Relaxed surfaces of LaNiO2 (P4/mmm)

Miller indices refer to the conventional cell with roughly a = 4.0 Å, c = 3.3 Å. A slab's termination, or an adsorbate's site, needn't be the most stable one. Unless it was free, the lattice is the bulk crystal's, which may come from another functional.

A (001) slab with H added as an adsorbate (1 H, 12 La, 12 Ni and 24 O atoms, net moment 0.8 μB), relaxed in RPBE with the first 26 atoms held:
49
Lattice="5.6613 5.6613 0 -5.6613 5.6613 0 0 0 25.8795" pbc="T T F"
Ni -2.831 5.661 6.859
Ni 2.831 5.661 6.859
O -1.548 4.378 6.984
O 4.114 4.378 6.984
O -4.114 6.944 6.984
O 1.548 6.944 6.984
La 0 0 8.175
La -2.831 2.831 8.175
La 2.831 2.831 8.175
La 0 5.661 8.175
O -1.392 1.439 9.735
O 1.392 4.223 9.735
O -1.392 7.1 9.735
O 1.392 9.884 9.735
Ni 0 2.831 10.014
Ni -2.831 5.661 9.964
Ni 2.831 5.661 9.964
Ni 0 8.492 10.014
O 1.411 1.42 10.188
O -1.411 4.241 10.188
O 1.411 7.081 10.188
O -1.411 9.903 10.188
La 0 0 11.684
La -2.831 2.831 11.684
La 2.831 2.831 11.684
La 0 5.661 11.684
O -4.233 4.259 13.191
O -1.428 7.064 13.226
O 4.245 7.076 13.168
O 1.421 4.252 13.252
Ni 2.839 5.67 13.35
Ni -0.005 2.826 13.429
Ni -2.829 5.663 13.379
Ni -0.004 8.488 13.487
O -1.429 4.287 13.628
O 4.219 4.263 13.606
O 1.433 7.049 13.606
O -4.205 7.063 13.628
La 2.801 2.89 15.142
La 0.059 5.632 15.142
La 2.813 8.489 15.196
La -0.003 11.305 15.196
O -1.273 1.558 16.376
Ni 0.016 2.847 16.44
O 1.323 4.153 16.373
O 1.21 9.702 16.363
Ni -0.079 8.413 16.48
O -1.431 7.061 16.69
H -1.608 6.884 17.63

A (001) slab with N added as an adsorbate (12 La, 1 N, 12 Ni and 24 O atoms, net moment 1 μB), relaxed in RPBE with the first 26 atoms held:
49
Lattice="5.6613 5.6613 0 -5.6613 5.6613 0 0 0 25.8795" pbc="T T F"
Ni -2.831 5.661 6.859
Ni 2.831 5.661 6.859
O -1.548 4.378 6.984
O 4.114 4.378 6.984
O -4.114 6.944 6.984
O 1.548 6.944 6.984
La 0 0 8.175
La -2.831 2.831 8.175
La 2.831 2.831 8.175
La 0 5.661 8.175
O -1.392 1.439 9.735
O 1.392 4.223 9.735
O -1.392 7.1 9.735
O 1.392 9.884 9.735
Ni 0 2.831 10.014
Ni -2.831 5.661 9.964
Ni 2.831 5.661 9.964
Ni 0 8.492 10.014
O 1.411 1.42 10.188
O -1.411 4.241 10.188
O 1.411 7.081 10.188
O -1.411 9.903 10.188
La 0 0 11.684
La -2.831 2.831 11.684
La 2.831 2.831 11.684
La 0 5.661 11.684
O -1.398 1.433 13.08
O 1.398 4.229 13.08
O -1.384 7.108 13.188
O 1.384 9.876 13.188
Ni 0 2.831 13.251
Ni -2.831 5.661 13.325
O 1.367 1.464 13.388
O -1.367 4.197 13.388
Ni 2.831 5.661 13.372
Ni 0 8.492 13.368
O 4.242 4.25 13.687
O 1.419 7.073 13.687
N -2.831 5.661 15.225
La -2.867 3.057 15.29
La -5.435 5.625 15.29
La -0.226 5.697 15.29
La -2.795 8.266 15.29
O -1.249 1.582 16.307
O 1.249 4.079 16.307
Ni 0 2.831 16.526
O -1.214 7.278 16.721
O 1.214 9.706 16.721
Ni 0 8.492 17.028

A (001) slab (12 La, 12 Ni and 24 O atoms), relaxed in RPBE with the first 26 atoms held:
48
Lattice="5.6613 5.6613 0 -5.6613 5.6613 0 0 0 25.8795" pbc="T T F"
Ni -2.831 5.661 6.859
Ni 2.831 5.661 6.859
O -1.548 4.378 6.984
O 4.114 4.378 6.984
O -4.114 6.944 6.984
O 1.548 6.944 6.984
La 0 0 8.175
La -2.831 2.831 8.175
La 2.831 2.831 8.175
La 0 5.661 8.175
O -1.392 1.439 9.735
O 1.392 4.223 9.735
O -1.392 7.1 9.735
O 1.392 9.884 9.735
Ni 0 2.831 10.014
Ni -2.831 5.661 9.964
Ni 2.831 5.661 9.964
Ni 0 8.492 10.014
O 1.411 1.42 10.188
O -1.411 4.241 10.188
O 1.411 7.081 10.188
O -1.411 9.903 10.188
La 0 0 11.684
La -2.831 2.831 11.684
La 2.831 2.831 11.684
La 0 5.661 11.684
O -4.243 4.249 13.18
O 1.421 4.251 13.181
O -1.418 7.074 13.18
O 4.241 7.071 13.181
Ni 0 2.831 13.407
Ni -2.831 5.661 13.353
Ni 2.831 5.661 13.356
Ni 0 8.492 13.405
O -1.437 4.268 13.632
O 4.222 4.27 13.635
O -4.224 7.055 13.632
O 1.44 7.052 13.635
La 0 0.001 15.191
La -2.83 2.831 15.191
La 2.83 2.831 15.191
La 0 5.66 15.191
O -1.282 1.548 16.382
O 1.282 4.113 16.382
O -1.281 7.211 16.383
O 1.281 9.773 16.383
Ni 0 2.831 16.503
Ni 0 8.492 16.506

A (001) slab with O added as an adsorbate (12 La, 12 Ni and 25 O atoms, net moment 1.3 μB), relaxed in RPBE with the first 26 atoms held:
49
Lattice="5.6613 5.6613 0 -5.6613 5.6613 0 0 0 25.8795" pbc="T T F"
Ni -2.831 5.661 6.859
Ni 2.831 5.661 6.859
O -1.548 4.378 6.984
O 4.114 4.378 6.984
O -4.114 6.944 6.984
O 1.548 6.944 6.984
La 0 0 8.175
La -2.831 2.831 8.175
La 2.831 2.831 8.175
La 0 5.661 8.175
O -1.392 1.439 9.735
O 1.392 4.223 9.735
O -1.392 7.1 9.735
O 1.392 9.884 9.735
Ni 0 2.831 10.014
Ni -2.831 5.661 9.964
Ni 2.831 5.661 9.964
Ni 0 8.492 10.014
O 1.411 1.42 10.188
O -1.411 4.241 10.188
O 1.411 7.081 10.188
O -1.411 9.903 10.188
La 0 0 11.684
La -2.831 2.831 11.684
La 2.831 2.831 11.684
La 0 5.661 11.684
O -1.412 1.419 13.094
O 1.411 4.242 13.093
O -1.382 7.11 13.189
O 1.383 9.875 13.19
Ni -0.001 2.83 13.263
Ni -2.83 5.662 13.254
O 1.364 1.466 13.416
O -1.365 4.195 13.416
Ni 2.831 5.662 13.408
Ni 0.001 8.493 13.365
O 4.234 4.261 13.74
O 1.43 7.064 13.74
O -2.831 5.661 15.238
La -2.86 3.038 15.262
La -5.454 5.632 15.262
La -0.206 5.692 15.262
La -2.8 8.286 15.262
O -1.257 1.574 16.291
O 1.253 4.084 16.292
Ni -0.002 2.829 16.502
O -1.22 7.272 16.652
O 1.223 9.715 16.653
Ni 0.001 8.493 16.954

A (001) slab with O added as an adsorbate (12 La, 12 Ni and 25 O atoms, net moment 1.6 μB), relaxed in RPBE with the first 26 atoms held:
49
Lattice="5.6613 5.6613 0 -5.6613 5.6613 0 0 0 25.8795" pbc="T T F"
Ni -2.831 5.661 6.859
Ni 2.831 5.661 6.859
O -1.548 4.378 6.984
O 4.114 4.378 6.984
O -4.114 6.944 6.984
O 1.548 6.944 6.984
La 0 0 8.175
La -2.831 2.831 8.175
La 2.831 2.831 8.175
La 0 5.661 8.175
O -1.392 1.439 9.735
O 1.392 4.223 9.735
O -1.392 7.1 9.735
O 1.392 9.884 9.735
Ni 0 2.831 10.014
Ni -2.831 5.661 9.964
Ni 2.831 5.661 9.964
Ni 0 8.492 10.014
O 1.411 1.42 10.188
O -1.411 4.241 10.188
O 1.411 7.081 10.188
O -1.411 9.903 10.188
La 0 0 11.684
La -2.831 2.831 11.684
La 2.831 2.831 11.684
La 0 5.661 11.684
O -1.426 1.451 13.163
O -4.199 4.255 13.167
O 1.379 4.256 13.163
O -1.425 7.029 13.167
Ni 0.001 2.829 13.286
Ni 2.848 5.644 13.287
Ni -2.828 5.658 13.302
O -4.212 7.043 13.439
Ni -0.004 8.496 13.359
O -1.402 9.894 13.456
O -1.454 4.284 13.625
O 1.418 7.074 13.605
La 0.046 5.629 15.18
La 2.863 8.446 15.18
La -5.574 5.699 15.342
La -2.869 8.405 15.342
O -1.382 1.611 16.447
O 1.22 4.213 16.447
O -1.155 7.166 16.422
O 1.326 9.647 16.422
O -4.214 7.045 16.452
Ni 0.088 2.743 16.729
Ni 0.062 8.43 16.666
